Relaxed surfaces of Y5Al2Bi (I4/mcm)

Miller indices refer to the conventional cell with roughly a = 8.3 Å, c = 13.0 Å. A slab's termination, or an adsorbate's site, needn't be the most stable one. Unless it was free, the lattice is the bulk crystal's, which may come from another functional.

A (001) slab (8 Al, 4 Bi and 20 Y atoms), relaxed in r2SCAN+rVV10 with the first 16 atoms held:
32
Lattice="8.2223 0 0 0 8.2223 0 0 0 26.8757" pbc="T T F"
Y 0 0 10.885
Al 2.964 1.147 10.885
Al 7.075 2.964 10.885
Y 4.111 4.111 10.885
Al 1.147 5.258 10.885
Al 5.258 7.075 10.885
Y 5.402 1.291 12.756
Y 1.291 2.82 12.756
Y 6.931 5.402 12.756
Y 2.82 6.931 12.756
Bi 0 0 14.12
Bi 4.111 4.111 14.12
Y 2.82 1.291 15.483
Y 6.931 2.82 15.483
Y 1.291 5.402 15.483
Y 5.402 6.931 15.483
Bi 0 0 7.725
Bi 4.111 4.111 7.725
Y 5.51 1.399 8.916
Y 1.399 2.712 8.916
Y 6.823 5.51 8.916
Y 2.712 6.823 8.916
Y 0 0 17.448
Al 5.202 1.091 17.399
Al 1.091 3.02 17.399
Y 4.111 4.111 17.448
Al 7.131 5.202 17.399
Al 3.02 7.131 17.399
Y 2.729 1.382 19.222
Y 6.84 2.729 19.222
Y 1.382 5.493 19.222
Y 5.493 6.84 19.222

A (312) slab (20 Al, 10 Bi and 50 Y atoms), relaxed in r2SCAN+rVV10:
80
Lattice="8.6982 0 0 1.8516 20.8427 0 0 0 27.3628" pbc="T T F"
Bi 7.24 5.447 7.731
Y 1.242 3.804 8.02
Y 3.882 0.261 8.062
Al 6.904 11.662 8.431
Y 6.511 8.652 8.532
Y 3.859 11.985 8.622
Y 1.029 7.154 8.862
Al 3.808 15.043 8.92
Y 1.751 17.54 8.903
Y 6.597 2.401 9.05
Al 8.458 20.143 8.957
Y 4.427 5.717 9.292
Al 3.666 2.778 9.481
Bi 3.49 8.913 9.921
Y 9.163 10.54 9.946
Y 9.908 14.101 10.08
Y 6.457 14.163 10.113
Bi 4.046 19.392 10.125
Y 6.981 17.798 10.183
Al 1.88 4.729 10.732
Y 1.21 1.633 10.82
Y 7.613 5.095 11.012
Al 7.82 8.188 11.14
Y 5.857 10.781 11.234
Y 4.701 0.33 11.275
Al 3.853 13.298 11.352
Y 3.895 16.419 11.59
Al 9.545 16.663 11.679
Y 9.82 19.707 11.702
Y 4.299 3.829 12.301
Y 1.722 7.24 12.434
Bi 7.13 2.13 12.455
Y 5.195 7.444 12.537
Bi 8.227 12.525 12.493
Y 2.525 10.94 12.694
Al 7.328 18.727 13.137
Y 7.155 15.701 13.316
Al 2.769 1.461 13.519
Y 4.368 19.247 13.459
Y 0.926 3.934 13.681
Y 1.852 14.355 13.681
Al 7.781 6.407 13.844
Y 8.033 9.464 13.903
Y 5.246 13.01 14.047
Al 5.073 9.984 14.226
Y 9.877 17.771 14.669
Y 5.355 0.424 14.825
Y 0.13 0.628 14.929
Bi 3.42 5.738 14.908
Bi 4.174 16.186 14.87
Y 6.251 4.039 15.062
Y 2.581 9.003 15.661
Al 2.856 12.048 15.684
Y 8.506 12.292 15.772
Al 8.549 15.413 16.011
Y 5.849 7.538 16.088
Y 6.544 17.93 16.129
Al 4.582 20.523 16.223
Y 2.937 2.773 16.351
Y 0.641 6.236 16.543
Al 8.67 3.139 16.631
Bi 8.355 9.319 17.238
Y 5.42 10.912 17.18
Y 5.944 14.548 17.25
Y 2.493 14.61 17.283
Y 3.239 18.171 17.417
Bi 8.912 19.798 17.442
Al 6.883 5.09 17.881
Y 6.123 2.151 18.071
Y 3.953 5.467 18.313
Al 3.944 8.568 18.406
Al 8.593 13.668 18.443
Y 0.823 0.714 18.501
Y 1.953 11.171 18.46
Y 8.542 16.726 18.74
Y 5.891 20.059 18.83
Al 5.497 17.049 18.931
Y 0.61 4.064 19.342
Y 6.668 7.607 19.301
Bi 3.31 2.421 19.632

A (215) slab (20 Al, 10 Bi and 50 Y atoms), relaxed in r2SCAN+rVV10 with the first 28 atoms held:
80
Lattice="14.5214 0 0 -2.8824 14.2324 0 0 0 25.6277" pbc="T T F"
Y 13.46 1.006 10.964
Al 4.79 13.37 10.997
Al 1.813 10.005 11.12
Y 7.519 12.106 11.235
Bi 3.769 4.043 11.354
Y 3.459 7.417 11.358
Y 0.401 4.285 11.629
Y 12.194 6.654 11.883
Y 9.465 9.023 12.136
Y 6.406 5.891 12.407
Bi 6.097 9.265 12.412
Y 2.347 1.202 12.53
Al 8.053 3.303 12.646
Y 10.927 12.302 12.801
Al 2.193 14.169 12.768
Y 0 11.875 12.941
Al 12.328 9.581 13.113
Y 3.594 11.449 13.081
Al 9.351 6.216 13.236
Y 0.536 8.316 13.351
Bi 11.307 0.254 13.47
Y 10.997 3.628 13.474
Y 7.939 0.495 13.745
Y 5.21 2.864 13.999
Y 2.482 5.234 14.253
Y 13.944 2.101 14.523
Bi -0.887 5.475 14.528
Y 7.002 11.645 14.646
Y 14.346 0.16 7.834
Y 11.506 2.435 8.024
Bi 8.288 2.819 8.177
Y 5.519 13.838 8.198
Y 1.777 8.761 8.375
Al 7.301 11.347 8.369
Al 4.508 7.514 8.513
Y 2.249 5.326 8.561
Y 13.143 5.908 8.65
Al -0.063 3.043 8.753
Al 8.635 13.759 8.831
Y 5.869 4.88 8.918
Y 2.804 1.886 9.177
Bi 10.671 7.973 9.21
Y 10.18 11.178 9.398
Y 7.325 8.271 9.46
Y 4.59 10.54 9.546
Y 1.857 12.779 9.98
Bi -1.465 13.008 10.16
Y 9.368 5.074 10.294
Y -1.176 9.672 10.333
Al 0.537 7.1 10.54
Al 12.093 3.777 10.604
Y 6.274 1.849 10.653
Y 9.8 1.489 10.811
Al -1.798 13.743 14.773
Al 9.884 10.368 14.863
Y 7.584 8.023 15.081
Y 3.912 8.506 15.125
Y 11.183 7.629 15.238
Al 2.368 2.375 15.351
Al 5.315 5.719 15.361
Y 1.204 14.023 15.533
Y 8.059 4.414 15.59
Bi 1.54 10.714 15.694
Y -1.739 10.97 15.891
Y 9.98 13.197 16.329
Y 10.106 1.201 16.43
Y 4.335 12.436 16.528
Bi 6.778 1.466 16.671
Y 0.422 7.646 16.65
Y 11.532 4.581 16.966
Al 6.082 9.966 16.995
Al 3.088 6.218 17.117
Y 4.331 3.454 17.29
Y 0.675 4.147 17.322
Al 12.924 1.974 17.383
Y 1.134 0.714 17.516
Al 7.274 12.353 17.517
Bi 9.131 6.669 17.702
Y 9.098 9.873 17.668
Y 5.932 7.085 17.928

A (100) slab (12 Al, 6 Bi and 30 Y atoms), relaxed in r2SCAN+rVV10:
48
Lattice="8.2223 0 0 0 12.9392 0 0 0 26.104" pbc="T T F"
Y 1.456 1.967 7.817
Y 6.766 4.502 7.817
Y 6.766 8.437 7.817
Y 1.456 10.972 7.817
Al 7.415 0 7.884
Al 0.807 6.47 7.884
Y 4.355 0 8.838
Y 3.867 6.47 8.838
Bi 4.111 3.235 8.988
Bi 4.111 9.704 8.988
Al 1.22 0 10.039
Al 7.003 6.47 10.039
Y 7.009 1.854 10.279
Y 1.213 4.616 10.279
Y 1.213 8.324 10.279
Y 7.009 11.085 10.279
Y 2.831 1.89 11.719
Y 5.391 4.579 11.719
Y 5.391 8.36 11.719
Y 2.831 11.049 11.719
Al 5.247 0 11.928
Al 2.975 6.47 11.928
Y 0 0 13.052
Bi 0 3.235 13.052
Y 0 6.47 13.052
Bi 0 9.704 13.052
Al 2.975 0 14.176
Al 5.247 6.47 14.176
Y 5.391 1.89 14.385
Y 2.831 4.579 14.385
Y 2.831 8.36 14.385
Y 5.391 11.049 14.385
Y 1.213 1.854 15.825
Y 7.009 4.616 15.825
Y 7.009 8.324 15.825
Y 1.213 11.085 15.825
Al 7.003 0 16.065
Al 1.22 6.47 16.065
Bi 4.111 3.235 17.116
Bi 4.111 9.704 17.116
Y 3.867 0 17.266
Y 4.355 6.47 17.266
Al 0.807 0 18.22
Al 7.415 6.47 18.22
Y 6.766 1.967 18.287
Y 1.456 4.502 18.287
Y 1.456 8.437 18.287
Y 6.766 10.972 18.287

A (001) slab (16 Al, 8 Bi and 40 Y atoms), relaxed in r2SCAN+rVV10:
64
Lattice="8.2223 0 0 0 16.4445 0 0 0 28.2392" pbc="T T F"
Bi 0.001 0.022 7.669
Bi 4.112 4.089 7.669
Y 5.569 1.453 8.892
Y 1.458 2.658 8.892
Y 6.727 5.456 8.936
Y 2.615 15.1 8.936
Y 2.78 6.719 8.952
Y 5.502 9.61 8.99
Y 1.391 10.945 8.99
Y 6.891 13.836 8.952
Y 8.219 8.208 10.735
Y 4.108 12.348 10.735
Al 1.017 5.158 10.797
Al 5.194 7.165 10.84
Al 3.038 9.278 10.794
Al 7.149 11.278 10.794
Al 1.083 13.39 10.84
Al 5.128 15.398 10.797
Y 0.008 0.023 10.868
Al 3.083 1.036 10.852
Al 7.194 3.075 10.852
Y 4.119 4.088 10.868
Y 2.793 6.926 12.736
Y 5.424 9.549 12.737
Y 1.312 11.007 12.737
Y 6.904 13.63 12.736
Y 5.413 1.273 12.766
Y 1.302 2.838 12.766
Y 6.93 5.441 12.77
Y 2.818 15.115 12.77
Bi 4.111 4.117 14.12
Bi 0 8.238 14.12
Bi 4.111 12.318 14.12
Bi 0 16.439 14.12
Y 2.809 1.273 15.473
Y 6.921 2.838 15.473
Y 1.293 5.441 15.469
Y 5.429 6.926 15.503
Y 2.799 9.549 15.502
Y 6.91 11.007 15.502
Y 1.318 13.63 15.503
Y 5.404 15.115 15.469
Y 8.214 0.023 17.371
Al 5.139 1.036 17.387
Al 1.028 3.075 17.387
Y 4.103 4.088 17.371
Al 7.205 5.158 17.443
Al 3.028 7.165 17.399
Al 5.184 9.278 17.446
Al 1.073 11.278 17.446
Al 7.139 13.39 17.399
Al 3.094 15.398 17.443
Y 0.003 8.208 17.504
Y 4.114 12.348 17.504
Y 2.72 9.61 19.249
Y 6.832 10.945 19.249
Y 2.653 1.453 19.347
Y 6.764 2.658 19.347
Y 1.496 5.456 19.303
Y 5.442 6.719 19.288
Y 1.331 13.836 19.288
Y 5.607 15.1 19.303
Bi 8.221 0.022 20.57
Bi 4.11 4.089 20.57

A (102) slab (20 Al, 10 Bi and 50 Y atoms), relaxed in r2SCAN+rVV10:
80
Lattice="8.2223 0 0 0 20.9248 0 0 0 26.8871" pbc="T T F"
Y 6.684 0.478 7.734
Al 6.982 3.503 7.685
Y 1.538 10.94 7.734
Al 1.24 13.965 7.685
Y 4.008 2.957 8.148
Y 4.214 13.419 8.148
Y 5.655 6.171 8.221
Y 2.568 16.633 8.221
Bi 0.017 8.166 8.338
Bi 8.205 18.629 8.338
Y 5.616 10.102 8.609
Y 2.607 20.564 8.609
Al 0.918 2.177 8.814
Al 7.304 12.639 8.814
Y 1.058 5.197 9.12
Y 7.164 15.659 9.12
Y 2.86 8.169 10.127
Y 5.362 18.632 10.127
Al 5.025 0.798 10.175
Al 3.197 11.26 10.175
Y 6.829 3.364 10.647
Y 1.393 13.827 10.647
Bi 4.033 5.118 10.829
Bi 4.189 15.58 10.829
Y 0.124 10.396 10.854
Y 8.098 20.859 10.854
Y 6.938 7.103 11.224
Y 1.285 17.565 11.224
Y 2.636 2.193 11.496
Y 5.586 12.656 11.496
Al 5.254 9.603 11.551
Al 2.968 20.066 11.551
Al 1.244 8.161 12.692
Al 6.978 18.624 12.692
Y 1.252 5.085 12.834
Y 6.97 15.547 12.834
Y 5.291 0.19 13.18
Y 2.932 10.652 13.18
Bi 8.135 2 13.444
Y 4.111 7.231 13.444
Bi 0.087 12.463 13.444
Y 4.111 17.694 13.444
Y 5.291 3.811 13.707
Y 2.932 14.273 13.707
Y 6.97 9.378 14.053
Y 1.252 19.84 14.053
Al 6.978 6.302 14.195
Al 1.244 16.764 14.195
Al 2.968 4.86 15.336
Al 5.254 15.322 15.336
Y 2.636 1.807 15.391
Y 5.586 12.27 15.391
Y 1.285 7.36 15.663
Y 6.938 17.822 15.663
Y 8.098 4.067 16.033
Y 0.124 14.529 16.033
Bi 4.189 9.345 16.058
Bi 4.033 19.808 16.058
Y 6.829 0.636 16.24
Y 1.393 11.099 16.24
Al 5.025 3.203 16.712
Al 3.197 13.665 16.712
Y 5.362 6.294 16.76
Y 2.86 16.756 16.76
Y 7.164 9.266 17.767
Y 1.058 19.729 17.767
Al 0.918 1.824 18.073
Al 7.304 12.286 18.073
Y 2.607 4.361 18.278
Y 5.616 14.823 18.278
Bi 8.205 6.297 18.549
Bi 0.017 16.759 18.549
Y 4.008 1.044 18.739
Y 2.568 8.292 18.666
Y 4.214 11.506 18.739
Y 5.655 18.755 18.666
Al 6.982 0.498 19.202
Y 6.684 3.523 19.153
Al 1.24 10.96 19.202
Y 1.538 13.985 19.153

A (112) slab (12 Al, 6 Bi and 30 Y atoms), relaxed in r2SCAN+rVV10 with the first 20 atoms held:
48
Lattice="8.6982 0 0 0 11.628 0 0 0 27.8082" pbc="T T F"
Y 4.261 6.895 11.509
Al 1.785 8.721 11.465
Y 4.261 10.547 11.509
Y 7.509 8.721 11.974
Y 0.926 0 12.421
Y 0.926 5.814 12.421
Y 3.04 2.907 12.867
Y 6.289 1.081 13.332
Y 6.289 4.733 13.332
Al 0.067 2.907 13.377
Y 1.595 8.721 14.476
Bi 3.332 0 14.583
Bi 3.332 5.814 14.583
Al 7.681 7.099 14.583
Al 7.681 10.343 14.583
Y 5.069 8.721 14.69
Y 0.375 1.081 15.834
Al 6.597 2.907 15.789
Y 0.375 4.733 15.834
Y 3.623 2.907 16.299
Y 2.76 2.907 7.798
Y 4.616 5.887 8.069
Y 4.616 11.555 8.069
Y 6.568 8.721 8.906
Y 1.218 6.821 9.031
Al 3.615 8.721 9.03
Y 1.218 10.621 9.031
Bi 7.082 0.087 10.219
Al 2.788 1.22 10.223
Y 5.322 2.907 10.226
Al 2.788 4.594 10.223
Bi 7.082 5.727 10.219
Y 0.237 2.907 10.428
Y 5.77 0 16.746
Y 5.77 5.814 16.746
Y 7.937 8.721 17.39
Y 2.472 6.812 17.817
Al 4.954 8.721 17.791
Y 2.472 10.63 17.817
Y 6.615 2.907 18.712
Bi 8.291 0.103 18.918
Al 3.977 1.485 18.933
Y 1.349 2.907 18.884
Al 3.977 4.329 18.933
Bi 8.291 5.711 18.918
Y 5.476 6.737 20.022
Al 3.27 8.721 20.016
Y 5.476 10.705 20.022

A (310) slab (20 Al, 10 Bi and 50 Y atoms), relaxed in r2SCAN+rVV10:
80
Lattice="12.9392 0 0 -6.4696 13.0005 0 0 0 26.8499" pbc="T T F"
Al 0 2.742 7.625
Y 4.717 2.891 7.841
Y 8.222 2.891 7.841
Y 4.463 7.433 8.016
Y 8.476 7.433 8.016
Y 0 10.336 8.173
Y 6.47 10.43 8.247
Bi -3.278 10.455 8.243
Bi 3.278 10.455 8.243
Al 6.47 0.539 8.342
Al 0 7.116 8.26
Y 1.815 0.566 8.537
Y 11.125 0.566 8.537
Al 6.47 5.126 8.696
Y -1.919 4.81 8.837
Y 1.919 4.81 8.837
Al 6.47 7.966 10.209
Y -1.881 8.167 10.362
Y 1.881 8.167 10.362
Y -1.92 12.5 10.459
Y 1.92 12.5 10.459
Al 6.47 12.44 10.651
Y 0 2.597 10.841
Bi 3.246 2.576 10.837
Y 6.47 2.592 10.823
Bi 9.693 2.576 10.837
Al 0 5.796 10.968
Y 4.587 5.707 11.116
Y 8.352 5.707 11.116
Y -4.625 10.059 11.307
Y 4.625 10.059 11.307
Al 0 10.299 11.401
Al 6.47 0.107 12.822
Y 1.855 0.323 12.953
Y 11.084 0.323 12.953
Y -1.895 4.732 13.092
Y 1.895 4.732 13.092
Al 6.47 4.642 13.232
Bi -3.243 7.8 13.425
Y 0 7.8 13.425
Bi 3.243 7.8 13.425
Y 6.47 7.8 13.425
Al 6.47 10.959 13.618
Y -1.895 10.868 13.758
Y 1.895 10.868 13.758
Y 4.615 2.277 13.897
Y 8.325 2.277 13.897
Al 0 2.493 14.027
Al 0 5.302 15.449
Y 4.625 5.542 15.543
Y 8.314 5.542 15.543
Y -4.587 9.894 15.733
Y 4.587 9.894 15.733
Al 0 9.804 15.882
Y 0 0.008 16.027
Bi 3.223 0.024 16.013
Y 6.47 0.003 16.009
Bi 9.716 0.024 16.013
Al 6.47 3.161 16.199
Y 1.92 3.101 16.391
Y 11.019 3.101 16.391
Y -1.881 7.434 16.487
Y 1.881 7.434 16.487
Al 6.47 7.634 16.641
Y -1.919 10.791 18.013
Y 1.919 10.791 18.013
Al 6.47 10.475 18.154
Y 4.655 2.034 18.313
Y 8.284 2.034 18.313
Al 0 2.061 18.508
Bi 3.278 5.145 18.607
Bi 9.661 5.145 18.607
Y 6.47 5.171 18.603
Al 0 8.484 18.59
Y 0 5.264 18.677
Y 4.463 8.167 18.834
Y 8.476 8.167 18.834
Y -4.717 12.71 19.009
Y 4.717 12.71 19.009
Al 0 12.859 19.225

A (213) slab (16 Al, 8 Bi and 40 Y atoms), relaxed in r2SCAN+rVV10 with the first 31 atoms held:
64
Lattice="8.6982 0 0 3.8862 17.9701 0 0 0 28.0423" pbc="T T F"
Bi 7.218 9.725 11.922
Y 4.261 4.831 11.998
Al 2.869 10.973 12.232
Y 3.04 0.633 12.356
Al 1.785 6.614 12.394
Y 10.175 16.719 12.368
Y 5.481 12.573 12.518
Y 0.926 3.562 12.622
Y 8.955 12.521 12.726
Al 8.765 0.51 12.85
Y 7.509 6.491 12.888
Y 4.261 8.375 12.876
Al 11.567 14.121 13.012
Y 6.289 2.293 13.246
Bi 7.218 15.369 13.322
Y 9.624 9.205 14.021
Bi 3.332 3.042 14.721
Y 4.261 16.117 14.796
Al 7.681 4.289 15.03
Y 6.289 10.035 15.166
Y 3.04 11.919 15.154
Al 10.483 17.9 15.192
Y 1.595 5.889 15.316
Y 9.624 14.848 15.42
Y 5.069 5.837 15.524
Al 8.765 11.797 15.648
Y 0.375 1.691 15.674
Y 7.509 17.777 15.687
Al 7.681 7.437 15.811
Y 6.289 13.579 16.045
Bi 3.332 8.685 16.12
Y 5.117 15.751 7.968
Y 4.694 4.638 8.601
Bi 10.969 16.463 9.126
Al 6.608 17.806 9.422
Al 5.719 13.346 9.569
Y 1.325 5.409 9.684
Y 6.743 7.277 9.807
Y 4.792 10.332 9.837
Y 5.356 1.145 9.906
Al 3.793 7.227 9.927
Y 8.849 1.232 9.988
Y 8.058 15.268 10.024
Al 2.802 2.784 10.062
Y 11.47 13.313 10.114
Bi 7.157 4.019 10.445
Y 10.064 9.041 10.516
Y 4.815 15.931 11.237
Y 5.741 2.49 16.802
Y 9.324 9.313 17.558
Bi 3.452 14.395 17.57
Al 7.842 15.685 17.849
Y 7.79 5.086 17.924
Al 6.979 11.083 17.933
Y 2.51 3.1 18.028
Y 10.461 17.161 18.036
Y 5.786 8.086 18.202
Y 4.082 11.289 18.211
Y 5.232 17.155 18.175
Y 9.286 13.022 18.344
Al 4.848 5.04 18.479
Al 3.966 0.546 18.62
Bi 8.303 1.904 18.908
Y 5.456 2.621 20.069

A (112) slab (12 Al, 6 Bi and 30 Y atoms), relaxed in r2SCAN+rVV10:
48
Lattice="8.6982 0 0 0 11.628 0 0 0 28.2732" pbc="T T F"
Y 8.36 0.07 7.764
Y 1.485 3.028 8.407
Y 4.846 1.035 8.606
Al 7.275 2.742 8.602
Y 5.006 4.762 8.654
Al 6.536 10.284 9.652
Bi 2.211 5.917 9.76
Al 6.511 7.182 9.783
Bi 2.138 11.55 9.769
Y 0.4 8.675 9.875
Y 3.955 8.716 10.011
Al 5.602 2.901 10.929
Y 8.075 4.726 10.91
Y 8.073 1.083 11.055
Y 2.665 2.955 11.514
Y 4.776 5.825 11.924
Y 4.691 11.606 11.926
Y 6.841 8.724 12.391
Y 1.399 6.862 12.868
Y 1.411 10.552 12.91
Al 3.86 8.704 12.997
Y 5.495 2.912 14.01
Bi 7.218 0.002 14.137
Al 2.869 1.314 14.137
Al 2.869 4.517 14.137
Bi 7.218 5.795 14.137
Y 0.243 2.912 14.263
Al 1.878 8.704 15.276
Y 4.339 6.862 15.406
Y 4.327 10.552 15.363
Y 7.595 8.724 15.882
Y 0.962 5.825 16.349
Y 1.047 11.606 16.347
Y 3.073 2.955 16.759
Y 6.363 1.083 17.218
Al 0.136 2.901 17.344
Y 6.361 4.726 17.363
Y 1.783 8.716 18.263
Y 5.338 8.675 18.399
Bi 3.527 5.917 18.513
Al 7.926 7.182 18.49
Bi 3.6 11.55 18.504
Al 7.9 10.284 18.621
Y 0.731 4.762 19.619
Y 0.891 1.035 19.667
Al 7.161 2.742 19.671
Y 4.253 3.028 19.866
Y 6.076 0.07 20.51

A (213) slab (16 Al, 8 Bi and 40 Y atoms), relaxed in r2SCAN+rVV10 with the first 29 atoms held:
64
Lattice="8.6982 0 0 3.8862 17.9701 0 0 0 25.7933" pbc="T T F"
Bi 2.406 5.123 11.148
Y 8.147 0.228 11.223
Al 6.755 6.37 11.457
Al 5.671 2.011 11.619
Y 5.363 12.117 11.593
Y 10.813 14 11.581
Y 9.367 7.97 11.743
Y 8.698 16.93 11.847
Y 4.143 7.919 11.951
Y 2.697 1.888 12.114
Y 8.147 3.772 12.102
Al 7.839 13.878 12.076
Al 6.755 9.519 12.238
Bi 2.406 10.766 12.547
Y 5.363 15.661 12.472
Y 4.812 4.603 13.246
Bi 11.104 16.409 13.946
Y 8.147 11.515 14.021
Al 6.755 17.657 14.255
Y 1.477 5.433 14.391
Y 6.927 7.317 14.379
Al 5.671 13.297 14.417
Y 5.481 1.286 14.542
Y 4.812 10.246 14.646
Y 8.955 1.235 14.749
Al 3.953 7.194 14.874
Y 11.396 13.175 14.912
Y 8.147 15.059 14.9
Al 2.869 2.835 15.036
Y 8.698 0.048 7.865
Bi 6.109 11.848 8.407
Y 3.22 6.919 8.57
Al 10.568 13.25 8.739
Y 2.128 2.969 8.803
Al 9.571 8.666 8.823
Y 5.333 0.788 8.919
Y 8.564 5.707 8.882
Y 4.519 14.495 9.144
Al 7.834 2.59 9.152
Y 7.953 14.598 9.203
Y 6.507 8.677 9.322
Y 3.271 10.507 9.312
Al 10.65 16.104 9.277
Y 5.343 4.379 9.731
Bi 6.318 17.433 9.654
Y 8.661 11.326 10.248
Bi 7.371 4.082 15.352
Y 10.173 8.978 15.422
Y 4.903 15.847 16.262
Y 4.514 4.783 16.733
Bi 7.327 9.726 16.816
Al 3.048 11.138 17.119
Y 3.2 0.502 17.162
Al 2.133 6.513 17.176
Y 10.319 16.63 17.185
Y 5.713 12.555 17.273
Y 9.114 12.572 17.391
Y 7.883 6.475 17.546
Y 1.192 3.502 17.619
Y 4.46 8.447 17.585
Al 0.154 0.528 17.689
Al 3.061 13.862 17.752
Y 6.5 2.215 17.922
Bi 7.498 15.281 18.077

A (314) slab (24 Al, 12 Bi and 60 Y atoms), relaxed in r2SCAN+rVV10:
96
Lattice="8.6982 0 0 -0.9258 24.8122 0 0 0 28.5315" pbc="T T F"
Y 0.341 21.949 8.041
Y 3.942 7.593 8.475
Y 5.017 11.734 8.522
Al 6.523 9.075 8.732
Y 1.573 13.35 8.951
Y 4.652 3.962 9.177
Al 7.338 13.602 9.245
Y -0.081 16.503 9.227
Bi 6.197 22.57 9.236
Bi 2.256 10.235 9.253
Al 0.94 19.435 9.459
Al 1.832 23.898 9.645
Y 4.937 15.331 9.743
Y 6.663 19.383 9.919
Y 3.269 21.312 9.983
Y 5.406 0.329 10.268
Y 0.163 0.356 10.364
Y 1.417 4.562 10.418
Y 6.805 6.629 10.406
Al 2.826 1.881 10.55
Y 8.108 10.934 10.695
Bi 7.174 3.155 10.947
Al 3.885 6.231 11.054
Y 4.829 9.452 11.186
Al 5.635 12.671 11.289
Bi 2.216 15.605 11.333
Y 0.043 21.818 11.332
Y 1.426 8.057 11.602
Al 6.691 16.861 11.69
Y 2.705 12.288 11.882
Y -0.528 14.165 12.139
Y 0.604 18.323 12.332
Y 4.065 18.338 12.299
Y 5.355 22.419 12.465
Y 2.165 24.389 12.643
Y 4.263 3.643 12.665
Al 6.73 19.772 12.924
Y 0.871 2.424 13.125
Bi 7.247 8.657 13.174
Al -0.86 24.175 13.174
Al 1.845 5.426 13.317
Y 4.741 14.937 13.317
Bi 2.431 21.045 13.328
Y 7.533 5.34 13.642
Y 6.314 1.085 13.67
Al 2.879 9.793 13.66
Y 4.309 7.141 13.928
Y 5.471 11.467 14.108
Y 0.266 11.258 14.423
Y 1.429 15.584 14.604
Al 2.859 12.932 14.871
Y 6.903 17.385 14.89
Y -0.576 21.64 14.862
Bi 3.307 1.68 15.203
Y 0.997 7.787 15.215
Al 3.893 17.299 15.215
Bi 7.189 14.068 15.357
Y 4.867 20.301 15.406
Al 5.672 23.362 15.358
Al 7.706 2.953 15.608
Y 1.474 19.082 15.866
Y 2.647 23.148 15.889
Y 0.383 0.306 16.067
Y 1.673 4.387 16.233
Y 5.134 4.402 16.2
Y 6.266 8.56 16.393
Y 3.033 10.437 16.649
Al 7.745 5.864 16.841
Y 4.312 14.668 16.929
Y 5.694 0.906 17.2
Bi 3.522 7.12 17.199
Al 0.103 10.054 17.243
Y 0.908 13.273 17.346
Al 1.853 16.494 17.477
Bi 7.263 19.57 17.584
Y 6.328 11.791 17.836
Al 2.912 20.843 17.982
Y 7.631 16.096 18.126
Y 4.321 18.162 18.114
Y 5.575 22.369 18.167
Y 0.332 22.396 18.264
Y 2.469 1.413 18.549
Y 7.773 3.342 18.612
Y 0.801 7.394 18.789
Al 2.98 23.639 18.887
Al 4.797 3.29 19.072
Bi 8.239 0.155 19.295
Y 5.819 6.222 19.304
Al 7.098 9.123 19.286
Bi 3.482 12.489 19.278
Y 1.085 18.763 19.354
Y 4.165 9.375 19.58
Al 7.913 13.65 19.799
Y 0.721 10.99 20.01
Y 1.796 15.132 20.057
Y 5.397 0.776 20.491
